Relaxed surfaces of YBO3 (R-3c)

Miller indices refer to the conventional cell with roughly a = 5.0 Å, c = 16.5 Å. A slab's termination, or an adsorbate's site, needn't be the most stable one. Unless it was free, the lattice is the bulk crystal's, which may come from another functional.

A (10-14) slab (8 B, 24 O and 8 Y atoms), relaxed in r2SCAN:
40
Lattice="4.975 0 0 0 7.9829 0 0 0 25.9326" pbc="T T F"
O 0.966 2.118 7.792
O 4.009 6.109 7.792
O 3.662 2.726 8.347
O 1.313 6.718 8.347
Y 2.458 0.732 8.525
B 0.062 2.856 8.477
Y 2.517 4.723 8.525
B 4.913 6.848 8.477
O 0.541 3.85 9.35
O 4.434 7.842 9.35
O 1.901 1.081 10.632
O 3.074 5.072 10.632
Y 4.969 0.111 11.503
B 2.495 2.014 11.461
O 3.863 2.105 11.522
Y 0.006 4.103 11.503
B 2.48 6.006 11.461
O 1.112 6.096 11.522
O 1.71 2.81 12.262
O 3.265 6.801 12.262
O 0.777 0.29 13.67
O 4.198 4.282 13.67
O 3.6 0.996 14.411
Y 2.493 2.989 14.43
O 1.375 4.987 14.411
Y 2.482 6.981 14.43
B 4.968 1.086 14.472
B 0.007 5.078 14.472
O 0.587 2.02 15.301
O 4.388 6.011 15.301
O 3.028 3.242 16.583
O 1.947 7.233 16.583
Y 0.03 2.369 17.408
Y 4.945 6.36 17.408
B 2.425 0.244 17.456
B 2.55 4.236 17.456
O 3.8 0.374 17.586
O 1.175 4.366 17.586
O 1.521 0.982 18.14
O 3.454 4.974 18.14

A (10-10) slab (16 B, 48 O and 16 Y atoms), relaxed in r2SCAN with the first 36 atoms held:
80
Lattice="4.975 0 0 0 16.6292 0 0 0 25.8382" pbc="T T F"
Y 0 0 10.765
B 0 4.157 10.765
O 3.597 4.157 10.765
Y 0 8.315 10.765
B 0 12.472 10.765
O 1.378 12.472 10.765
O 1.798 1.386 11.007
O 3.177 9.7 11.007
O 0.689 4.157 11.958
O 4.286 12.472 11.958
B 2.487 1.386 12.201
O 3.866 1.386 12.201
Y 2.487 5.543 12.201
O 1.109 9.7 12.201
B 2.487 9.7 12.201
Y 2.487 13.858 12.201
O 4.286 6.929 12.444
O 0.689 15.243 12.444
O 1.798 1.386 13.395
O 3.177 9.7 13.395
Y 0 2.772 13.637
B 0 6.929 13.637
O 1.378 6.929 13.637
Y 0 11.086 13.637
B 0 15.243 13.637
O 3.597 15.243 13.637
O 3.177 4.157 13.88
O 1.798 12.472 13.88
O 4.286 6.929 14.831
O 0.689 15.243 14.831
Y 2.487 0 15.073
O 1.109 4.157 15.073
B 2.487 4.157 15.073
Y 2.487 8.315 15.073
B 2.487 12.472 15.073
O 3.866 12.472 15.073
O 1.149 2.193 7.683
O 4.025 3.364 7.748
O 3.826 10.507 7.683
O 0.95 11.678 7.748
B 4.86 2.278 8.105
Y 4.907 5.362 8.07
O 2.04 6.057 8.095
B 0.115 10.592 8.105
Y 0.068 13.677 8.07
O 2.935 14.372 8.095
O 4.324 1.407 9.071
O 0.651 9.721 9.071
B 2.53 6.633 9.239
B 2.445 14.947 9.239
Y 2.482 2.701 9.272
O 3.908 6.884 9.295
Y 2.493 11.016 9.272
O 1.067 15.198 9.295
O 0.761 4.192 9.644
O 4.214 12.506 9.644
O 1.779 6.882 10.38
O 3.196 15.197 10.38
O 4.267 1.432 15.458
O 0.708 9.747 15.458
O 3.248 4.123 16.195
O 1.727 12.438 16.195
O 1.421 1.431 16.543
O 3.554 9.746 16.543
B 0.042 1.682 16.599
Y 4.969 5.613 16.566
B 4.933 9.997 16.599
Y 0.006 13.928 16.566
O 1.837 6.908 16.767
O 3.138 15.222 16.767
O 4.527 2.258 17.743
B 2.373 6.037 17.733
O 0.448 10.572 17.743
B 2.602 14.351 17.733
Y 2.419 2.952 17.768
Y 2.556 11.267 17.768
O 1.538 4.951 18.091
O 3.437 13.265 18.091
O 3.637 6.122 18.156
O 1.338 14.436 18.156
